Relaxed structures: C2/m Pt3Si(10-1) on Pnnm FeAs2(010)

2 cells of Pt3Si(10-1) on 6 of FeAs2(010), with [101] along [001]; the film is strained by +2.0% and +0.2% in the plane and −0.5% along its normal. The learned potential PET-MAD placed the film on the substrate, for up to three pairs of terminations. DFT then relaxed up to 6 Å on each side of the interface, with the rest of the substrate held and the rest of the film rigid, and the same atoms of each slab alone.

The interface (96 As, 48 Fe, 60 Pt and 20 Si atoms), relaxed in r2SCAN+rVV10:
224
Lattice="5.7271 0 0 0 15.7233 0 0 0 50.4" pbc="T T F"
As 0.003 4.291 7.125
As 2.867 4.291 7.125
As 0.003 9.532 7.125
As 2.867 9.532 7.125
As 0.003 14.773 7.125
As 2.867 14.773 7.125
Fe 1.431 2.688 8.083
Fe 4.295 2.688 8.083
Fe 1.431 7.929 8.083
Fe 4.295 7.929 8.083
Fe 1.431 13.17 8.083
Fe 4.295 13.17 8.083
As 0.005 0.962 8.768
As 2.869 0.962 8.768
As 0.005 6.203 8.768
As 2.869 6.203 8.768
As 0.005 11.444 8.768
As 2.869 11.444 8.768
As 1.433 3.563 10.155
As 4.297 3.563 10.155
As 1.433 8.804 10.155
As 4.297 8.804 10.155
As 1.433 14.045 10.155
As 4.297 14.045 10.155
Fe 0.003 0.005 10.944
Fe 2.866 0.005 10.944
Fe 0.003 5.246 10.944
Fe 2.866 5.246 10.944
Fe 0.003 10.487 10.944
Fe 2.866 10.487 10.944
As 1.434 1.667 11.761
As 4.297 1.667 11.761
As 1.434 6.908 11.761
As 4.297 6.908 11.761
As 1.434 12.149 11.761
As 4.297 12.149 11.761
As 0 4.306 13.081
As 2.864 4.306 13.081
As 0 9.547 13.081
As 2.864 9.547 13.081
As 0 14.788 13.081
As 2.864 14.788 13.081
Fe 1.432 2.621 13.899
Fe 4.295 2.621 13.899
Fe 1.432 7.862 13.899
Fe 4.295 7.862 13.899
Fe 1.432 13.103 13.899
Fe 4.295 13.103 13.899
As 0 0.935 14.717
As 2.864 0.935 14.717
As 0 6.177 14.717
As 2.864 6.177 14.717
As 0 11.418 14.717
As 2.864 11.418 14.717
As 1.432 3.556 16.057
As 4.295 3.556 16.057
As 1.432 8.797 16.057
As 4.295 8.797 16.057
As 1.432 14.038 16.057
As 4.295 14.038 16.057
Fe 0 0 16.875
Fe 2.864 0 16.875
Fe 0 5.241 16.875
Fe 2.864 5.241 16.875
Fe 0 10.482 16.875
Fe 2.864 10.482 16.875
As 1.432 1.685 17.693
As 4.295 1.685 17.693
As 1.432 6.926 17.693
As 4.295 6.926 17.693
As 1.432 12.167 17.693
As 4.295 12.167 17.693
As 0 4.306 19.033
As 2.864 4.306 19.033
As 0 9.547 19.033
As 2.864 9.547 19.033
As 0 14.788 19.033
As 2.864 14.788 19.033
Fe 1.432 2.621 19.851
Fe 4.295 2.621 19.851
Fe 1.432 7.862 19.851
Fe 4.295 7.862 19.851
Fe 1.432 13.103 19.851
Fe 4.295 13.103 19.851
As 0 0.935 20.669
As 2.864 0.935 20.669
As 0 6.177 20.669
As 2.864 6.177 20.669
As 0 11.418 20.669
As 2.864 11.418 20.669
As 1.432 3.556 22.009
As 4.295 3.556 22.009
As 1.432 8.797 22.009
As 4.295 8.797 22.009
As 1.432 14.038 22.009
As 4.295 14.038 22.009
Fe 0 0 22.827
Fe 2.864 0 22.827
Fe 0 5.241 22.827
Fe 2.864 5.241 22.827
Fe 0 10.482 22.827
Fe 2.864 10.482 22.827
As 1.432 1.685 23.645
As 4.295 1.685 23.645
As 1.432 6.926 23.645
As 4.295 6.926 23.645
As 1.432 12.167 23.645
As 4.295 12.167 23.645
As 0.003 9.525 24.936
As 2.873 9.529 24.948
As 2.857 4.297 24.985
As 5.725 4.279 24.984
As 2.862 14.791 24.99
As 5.725 14.783 24.975
Fe 1.438 2.625 25.845
Fe 4.275 2.631 25.83
Fe 1.442 7.86 25.77
Fe 4.302 7.854 25.777
Fe 1.438 13.109 25.801
Fe 4.29 13.11 25.801
As 0.009 11.423 26.536
As 2.852 0.926 26.647
As 5.715 0.93 26.616
As 0.003 6.168 26.589
As 2.862 6.193 26.607
As 2.879 11.427 26.559
As 1.467 8.887 27.818
As 4.339 8.859 27.851
As 1.454 3.639 28.005
As 4.242 3.656 27.972
As 1.403 14.049 27.967
As 4.292 14.045 27.97
Fe 0.052 10.489 28.598
Fe 2.92 10.499 28.642
Fe 5.693 0.006 28.7
Fe 5.716 5.296 28.752
Fe 2.842 5.404 28.805
Fe 2.832 15.644 28.879
As 1.338 7.096 29.431
As 4.281 1.666 29.47
As 4.383 7.044 29.467
As 1.447 12.057 29.46
As 4.371 12.053 29.517
As 1.346 1.669 29.579
Si 2.789 14.299 30.871
Si 2.746 6.069 31.141
Pt 5.41 10.219 31.24
Pt 5.565 2.416 31.368
Pt 1.507 8.107 31.737
Pt 1.634 0.334 31.825
Pt 4.347 7.756 31.837
Pt 1.556 12.385 31.824
Pt 4.51 15.623 31.8
Pt 4.535 4.825 31.906
Pt 4.345 12.759 31.864
Pt 1.547 4.348 31.973
Pt 3.143 10.235 32.789
Pt 3.243 2.372 32.865
Si 0.35 6.322 32.889
Si 0.335 14.22 32.885
Si 5.552 10.243 33.525
Si 5.57 2.389 33.697
Pt 2.717 6.31 33.793
Pt 2.701 14.172 33.751
Pt 1.513 0.908 34.535
Pt 4.337 8.407 34.521
Pt 1.457 8.777 34.474
Pt 1.454 11.691 34.504
Pt 4.331 12.073 34.542
Pt 4.355 0.501 34.555
Pt 1.51 3.823 34.619
Pt 4.335 4.235 34.593
Pt 0.233 6.336 35.256
Pt 0.247 14.15 35.262
Si 3.138 2.351 35.605
Si 3.092 10.231 35.581
Si 2.631 6.318 36.137
Si 2.64 14.172 36.104
Pt 5.513 2.385 36.425
Pt 5.513 10.246 36.425
Pt 1.406 0.227 37.19
Pt 1.406 4.543 37.189
Pt 4.268 4.897 37.191
Pt 4.271 7.735 37.19
Pt 1.406 8.089 37.19
Pt 1.406 12.404 37.189
Pt 4.268 12.759 37.191
Pt 4.271 15.596 37.19
Pt 3.026 2.385 37.955
Pt 3.026 10.246 37.955
Si 0.166 6.315 38.297
Si 0.166 14.177 38.297
Si 5.458 2.389 38.769
Si 5.458 10.25 38.769
Pt 2.574 6.319 39.16
Pt 2.574 14.181 39.16
Pt 4.24 0.573 39.819
Pt 4.241 4.203 39.82
Pt 4.24 8.435 39.819
Pt 4.241 12.065 39.82
Pt 1.351 0.967 39.856
Pt 1.352 3.809 39.857
Pt 1.351 8.828 39.856
Pt 1.352 11.671 39.857
Pt 0.126 6.32 40.62
Pt 0.126 14.182 40.62
Si 3.049 2.388 40.836
Si 3.049 10.249 40.836
Si 2.527 6.316 41.532
Si 2.527 14.178 41.532
Pt 5.379 2.387 41.686
Pt 5.379 10.249 41.686
Pt 4.141 4.847 42.52
Pt 4.141 7.789 42.518
Pt 4.141 12.708 42.52
Pt 4.141 15.651 42.518
Pt 1.3 0.256 42.554
Pt 1.298 4.519 42.557
Pt 1.3 8.118 42.554
Pt 1.298 12.38 42.557
Pt 2.877 2.385 43.039
Pt 2.877 10.247 43.039
Si 0.058 6.321 43.384
Si 0.058 14.183 43.384

The strained slab of C2/m Pt3Si(10-1) alone (60 Pt and 20 Si atoms), relaxed in r2SCAN+rVV10:
80
Lattice="5.7271 0 0 0 15.7233 0 0 0 25.6" pbc="T T F"
Si 2.796 6.328 6.621
Si 2.796 14.19 6.621
Pt 5.684 2.397 6.987
Pt 5.683 10.259 6.987
Pt 1.58 0.301 7.438
Pt 1.58 4.494 7.438
Pt 1.58 8.163 7.438
Pt 1.58 12.355 7.438
Pt 4.463 4.862 7.493
Pt 4.463 7.794 7.493
Pt 4.463 12.724 7.493
Pt 4.463 15.656 7.493
Pt 3.198 2.397 8.307
Pt 3.198 10.259 8.307
Si 0.378 6.328 8.432
Si 0.378 14.19 8.432
Si 5.527 2.397 9.201
Si 5.527 10.259 9.201
Pt 2.739 6.328 9.385
Pt 2.739 14.19 9.385
Pt 1.485 0.964 10.142
Pt 1.485 3.831 10.141
Pt 1.485 8.825 10.142
Pt 1.485 11.693 10.141
Pt 4.327 0.577 10.172
Pt 4.327 4.217 10.172
Pt 4.327 8.439 10.172
Pt 4.327 12.079 10.172
Pt 0.263 6.328 10.817
Pt 0.263 14.19 10.817
Si 3.101 2.397 11.216
Si 3.101 10.259 11.216
Si 2.647 6.328 11.723
Si 2.647 14.19 11.723
Pt 5.525 2.397 12.033
Pt 5.525 10.258 12.033
Pt 1.418 0.239 12.798
Pt 1.418 4.554 12.797
Pt 4.281 4.909 12.798
Pt 4.283 7.747 12.797
Pt 1.418 8.101 12.798
Pt 1.418 12.416 12.797
Pt 4.281 12.771 12.798
Pt 4.283 15.608 12.797
Pt 3.038 2.397 13.562
Pt 3.038 10.258 13.562
Si 0.178 6.327 13.905
Si 0.178 14.189 13.905
Si 5.471 2.401 14.376
Si 5.471 10.262 14.376
Pt 2.586 6.331 14.768
Pt 2.586 14.193 14.768
Pt 4.252 0.585 15.426
Pt 4.253 4.215 15.428
Pt 4.252 8.447 15.426
Pt 4.253 12.077 15.428
Pt 1.363 0.979 15.463
Pt 1.364 3.821 15.465
Pt 1.363 8.84 15.463
Pt 1.364 11.683 15.465
Pt 0.138 6.332 16.228
Pt 0.138 14.194 16.228
Si 3.062 2.4 16.444
Si 3.062 10.261 16.444
Si 2.539 6.328 17.14
Si 2.539 14.19 17.14
Pt 5.392 2.399 17.294
Pt 5.392 10.261 17.294
Pt 4.154 4.859 18.127
Pt 4.153 7.801 18.126
Pt 4.154 12.72 18.127
Pt 4.153 15.663 18.126
Pt 1.312 0.268 18.162
Pt 1.311 4.531 18.165
Pt 1.312 8.13 18.162
Pt 1.311 12.392 18.165
Pt 2.89 2.397 18.647
Pt 2.89 10.259 18.647
Si 0.071 6.333 18.991
Si 0.071 14.195 18.991
